Relaxed point defects in MoSSe (P-6m2)

Each is one defect in a periodic cell, named by the atoms that it adds and removes. Nearby atoms may have rearranged, and its site needn't be the most stable one. Unless it was free, the lattice is the bulk crystal's, which may come from another functional.

Mo in place of one S atom (Mo19S17Se18, charge +1, atomic moments summing to 0.9 μB), loosely relaxed in r2SCAN+rVV10:
54
Lattice="9.7099 0 0 4.855 8.409 0 0 0 12.7668" pbc="T T T"
Mo 11.13 4.577 0.032
Mo 9.529 7.343 0.032
Mo 6.287 1.785 0.08
Mo 9.611 1.779 0.096
Mo 4.693 4.552 0.08
Mo 7.908 4.561 0.077
Mo 6.349 7.427 0.099
Mo 12.786 7.379 0.076
S 4.54 0.777 1.583
S 7.958 0.841 1.596
S 2.95 3.545 1.585
S 6.3 3.636 1.611
S 9.566 3.631 1.603
S 11.156 6.439 1.566
S 4.711 6.472 1.597
S 7.931 6.459 1.604
Mo 2.157 1.255 2.321
Se 3.362 1.944 4.647
Se 6.609 1.948 4.625
Se 9.882 1.941 4.576
Se 4.99 4.753 4.623
Se 8.227 4.753 4.62
Se 11.469 4.765 4.611
Se 6.619 7.591 4.573
Se 9.858 7.554 4.612
Se 13.08 7.553 4.609
Mo 1.753 1.016 6.321
Mo 5.004 1.003 6.304
Mo 8.244 1.014 6.281
Mo 3.367 3.837 6.303
Mo 6.614 3.822 6.299
Mo 9.867 3.822 6.283
Mo 4.999 6.636 6.281
Mo 8.239 6.641 6.283
Mo 11.474 6.628 6.293
Se 6.622 1.944 7.98
Se 3.378 1.952 7.987
Se 9.842 1.954 7.979
Se 4.992 4.764 7.981
Se 8.238 4.758 7.968
Se 11.459 4.756 7.987
Se 6.612 7.549 7.98
Se 9.847 7.548 7.986
Se 13.092 7.559 7.977
S 4.733 0.811 11.243
S 3.072 3.694 11.243
S 1.442 0.829 11.288
S 7.95 0.863 11.334
S 6.292 3.631 11.306
S 9.522 3.621 11.298
S 7.899 6.431 11.299
S 4.728 6.455 11.335
S 11.181 6.453 11.274
Mo 3.067 1.771 12.7

Mo in place of one S atom (Mo19S17Se18, charge -1, atomic moments summing to 0.9 μB), loosely relaxed in r2SCAN+rVV10:
54
Lattice="9.7099 0 0 4.855 8.409 0 0 0 12.7668" pbc="T T T"
Mo 11.274 4.684 0.028
Mo 9.697 7.413 0.031
Mo 6.44 1.859 0.068
Mo 9.766 1.879 0.076
Mo 4.836 4.639 0.068
Mo 8.054 4.646 0.083
Mo 6.513 7.51 0.082
Mo 12.935 7.465 0.08
S 4.653 0.847 1.575
S 8.113 0.933 1.597
S 3.067 3.605 1.576
S 6.431 3.709 1.621
S 9.732 3.704 1.605
S 11.312 6.526 1.581
S 4.868 6.555 1.597
S 8.077 6.566 1.61
Mo 2.344 1.355 2.183
Se 3.197 1.848 4.636
Se 6.459 1.865 4.621
Se 9.714 1.865 4.605
Se 4.841 4.667 4.62
Se 8.079 4.669 4.623
Se 11.316 4.672 4.617
Se 6.466 7.488 4.603
Se 9.701 7.471 4.615
Se 12.937 7.473 4.619
Mo 1.592 0.924 6.331
Mo 4.853 0.924 6.305
Mo 8.085 0.937 6.299
Mo 3.22 3.749 6.305
Mo 6.46 3.735 6.304
Mo 9.709 3.736 6.302
Mo 4.85 6.54 6.301
Mo 11.32 6.541 6.304
Mo 8.082 6.551 6.3
Se 3.226 1.866 7.988
Se 6.463 1.863 7.992
Se 9.686 1.87 8
Se 4.842 4.67 7.993
Se 8.078 4.67 7.985
Se 11.314 4.672 7.994
Se 6.459 7.46 8.001
Se 9.699 7.467 7.992
Se 12.937 7.472 7.989
S 4.916 0.873 11.224
S 3.219 3.814 11.224
S 1.604 0.921 11.271
S 8.109 0.94 11.331
S 6.449 3.717 11.308
S 9.663 3.72 11.3
S 4.874 6.548 11.333
S 8.055 6.506 11.303
S 11.352 6.549 11.262
Mo 3.252 1.874 12.66

Mo in place of one Se atom (Mo19S18Se17, charge +2), loosely relaxed in r2SCAN+rVV10:
54
Lattice="9.7099 0 0 4.855 8.409 0 0 0 12.7668" pbc="T T T"
Mo 3.354 1.899 0.04
Mo 9.836 1.905 0.02
Mo 4.961 4.694 0.043
Mo 8.198 4.698 0.043
Mo 11.437 4.701 0.043
Mo 6.581 7.503 0.036
Mo 9.819 7.507 0.048
Mo 6.592 1.9 0.073
Mo 13.063 7.501 0.063
S 1.729 0.975 1.559
S 4.964 0.967 1.584
S 8.278 0.982 1.616
S 3.344 3.766 1.574
S 6.584 3.775 1.584
S 9.824 3.759 1.57
S 4.973 6.561 1.572
S 8.197 6.571 1.571
S 11.437 6.568 1.577
Mo 9.35 1.141 4.455
Se 6.276 7.562 4.52
Se 3.113 1.874 4.642
Se 6.496 1.9 4.643
Se 8 4.64 4.594
Se 11.168 4.603 4.621
Se 4.749 4.666 4.609
Se 12.816 7.424 4.569
Se 9.599 7.497 4.59
Mo 4.778 0.924 6.313
Mo 1.463 0.974 6.343
Mo 9.559 3.58 6.267
Mo 3.134 3.749 6.294
Mo 6.382 3.782 6.305
Mo 4.735 6.547 6.285
Mo 7.985 6.58 6.262
Mo 11.179 6.552 6.303
Mo 7.958 0.895 6.481
Se 11.152 4.626 7.937
Se 8.018 4.685 7.945
Se 3.15 1.895 8.001
Se 4.741 4.687 7.978
Se 6.356 7.471 7.972
Se 9.57 7.476 7.983
Se 6.307 1.924 8.059
Se 9.587 1.851 8.103
Se 12.814 7.381 8.055
S 1.745 0.964 11.26
S 4.987 0.971 11.285
S 8.2 0.961 11.295
S 3.349 3.77 11.269
S 6.584 3.757 11.283
S 9.822 3.78 11.264
S 4.958 6.568 11.276
S 8.205 6.572 11.274
S 11.445 6.579 11.284

Mo in place of one Se atom (Mo19S18Se17, charge +1, atomic moments summing to 0.9 μB), loosely relaxed in r2SCAN+rVV10:
54
Lattice="9.7099 0 0 4.855 8.409 0 0 0 12.7668" pbc="T T T"
Mo 9.811 1.896 0.039
Mo 3.325 1.889 0.057
Mo 6.564 1.893 0.09
Mo 4.933 4.685 0.06
Mo 8.17 4.687 0.058
Mo 11.411 4.692 0.061
Mo 6.552 7.491 0.053
Mo 9.793 7.495 0.061
Mo 13.038 7.491 0.085
S 1.703 0.962 1.582
S 4.936 0.954 1.597
S 8.251 0.982 1.647
S 9.795 3.75 1.591
S 3.317 3.756 1.592
S 6.555 3.767 1.601
S 4.947 6.55 1.596
S 8.17 6.56 1.586
S 11.408 6.558 1.597
Mo 9.123 1.412 4.204
Se 3.122 1.863 4.638
Se 6.528 1.92 4.601
Se 8.033 4.636 4.589
Se 11.213 4.614 4.625
Se 4.787 4.674 4.619
Se 9.647 7.486 4.579
Se 12.927 7.483 4.589
Se 6.318 7.556 4.57
Mo 4.819 0.911 6.288
Mo 1.418 0.96 6.293
Mo 9.579 3.601 6.269
Mo 3.171 3.744 6.285
Mo 6.416 3.773 6.307
Mo 4.794 6.538 6.313
Mo 8.03 6.57 6.255
Mo 11.232 6.563 6.291
Mo 8.018 0.904 6.442
Se 3.145 1.852 7.94
Se 11.199 4.636 7.928
Se 8.042 4.687 7.948
Se 6.352 1.892 8.036
Se 4.771 4.662 7.992
Se 12.853 7.398 8.047
Se 6.411 7.49 7.959
Se 9.623 7.476 7.965
Se 9.607 1.849 8.073
S 1.715 0.952 11.277
S 4.959 0.961 11.3
S 8.174 0.952 11.318
S 6.556 3.747 11.297
S 3.32 3.759 11.284
S 9.796 3.77 11.281
S 4.929 6.56 11.293
S 8.177 6.561 11.287
S 11.423 6.569 11.299

One Se vacancy (Mo38S38Se37, charge -2), relaxed in r2SCAN+rVV10:
113
Lattice="-11.3282 -8.409 0 -12.9465 5.606 0 -6.4733 0 -12.7668" pbc="T T T"
S -16.189 -7.472 -11.242
S -24.275 -4.672 -11.238
S -21.035 -4.673 -11.241
S -17.801 -4.678 -11.244
S -14.567 -4.674 -11.241
S -25.897 -1.868 -11.239
S -22.657 -1.869 -11.24
S -19.42 -1.872 -11.24
S -16.186 -1.873 -11.241
S -12.947 -1.87 -11.239
S -9.707 -1.867 -11.24
S -24.274 0.934 -11.24
S -21.037 0.934 -11.24
S -17.802 0.935 -11.239
S -14.565 0.934 -11.238
S -11.324 0.934 -11.239
S -8.086 0.937 -11.246
S -19.421 3.74 -11.24
S -16.188 3.74 -11.237
Se -19.389 -3.822 -8.074
Se -25.906 -3.725 -8.091
Se -22.64 -3.742 -8.084
Se -12.98 -3.749 -8.083
Se -9.7 -3.711 -8.1
Se -24.298 -0.925 -8.093
Se -21.033 -0.941 -8.1
Se -17.807 -0.94 -8.097
Se -14.58 -0.95 -8.107
Se -11.314 -0.922 -8.102
Se -8.032 -0.811 -8.051
Se -19.418 1.91 -8.084
Se -16.194 1.891 -8.1
Se -12.929 1.874 -8.101
Se -9.606 1.895 -8.075
Se -17.846 4.77 -8.061
Se -14.679 -6.552 -8.048
Se -16.264 -3.836 -8.046
Mo -21.023 -4.668 -6.38
Mo -14.594 -4.691 -6.383
Mo -11.327 -4.657 -6.417
Mo -25.912 -1.862 -6.402
Mo -22.661 -1.86 -6.416
Mo -19.418 -1.883 -6.412
Mo -16.197 -1.881 -6.413
Mo -12.948 -1.861 -6.423
Mo -9.696 -1.839 -6.413
Mo -6.46 -1.829 -6.382
Mo -21.035 0.942 -6.42
Mo -17.804 0.94 -6.417
Mo -14.564 0.933 -6.428
Mo -11.301 0.946 -6.418
Mo -12.947 3.743 -6.415
Mo -16.193 3.754 -6.405
Mo -16.236 -7.461 -6.29
Mo -17.862 -4.765 -6.323
Mo -8.004 1.044 -6.338
Se -14.562 -6.544 -4.681
Se -11.332 -6.527 -4.734
Se -22.667 -3.727 -4.724
Se -19.41 -3.724 -4.687
Se -16.213 -3.74 -4.706
Se -12.952 -3.727 -4.734
Se -9.704 -3.718 -4.738
Se -21.038 -0.929 -4.737
Se -17.804 -0.932 -4.737
Se -14.571 -0.934 -4.741
Se -11.325 -0.924 -4.741
Se -8.093 -0.89 -4.711
Se -4.838 -0.936 -4.675
Se -19.421 1.876 -4.73
Se -16.178 1.869 -4.739
Se -12.943 1.866 -4.742
Se -9.697 1.862 -4.698
Se -14.567 4.676 -4.728
Se -17.787 -6.536 -4.58
S -12.948 -7.477 -1.544
S -17.803 -4.671 -1.534
S -14.566 -4.67 -1.54
S -11.328 -4.67 -1.546
S -8.091 -4.672 -1.54
S -22.655 -1.87 -1.545
S -19.421 -1.87 -1.539
S -16.184 -1.869 -1.537
S -12.947 -1.868 -1.541
S -9.71 -1.868 -1.539
S -6.475 -1.87 -1.536
S -17.801 0.933 -1.538
S -14.564 0.933 -1.539
S -11.327 0.936 -1.538
S -8.093 0.934 -1.534
S -4.854 0.932 -1.535
S -16.183 3.736 -1.54
S -12.946 3.736 -1.541
S -9.711 3.738 -1.537
Mo -14.564 -6.537 -0.008
Mo -11.328 -6.539 -0.016
Mo -19.424 -3.738 -0.003
Mo -16.184 -3.737 -0.004
Mo -12.946 -3.738 -0.009
Mo -9.713 -3.74 -0.009
Mo -6.474 -3.737 -0.005
Mo -21.042 -0.935 -0.007
Mo -17.805 -0.933 -0.005
Mo -14.565 -0.935 -0.005
Mo -11.332 -0.934 -0.006
Mo -8.094 -0.934 -0.004
Mo -4.856 -0.936 -0.005
Mo -1.619 -0.934 -0.009
Mo -16.183 1.87 -0.005
Mo -12.947 1.872 -0.006
Mo -9.711 1.873 -0.003
Mo -6.474 1.869 -0.003
Mo -11.331 4.674 -0.007
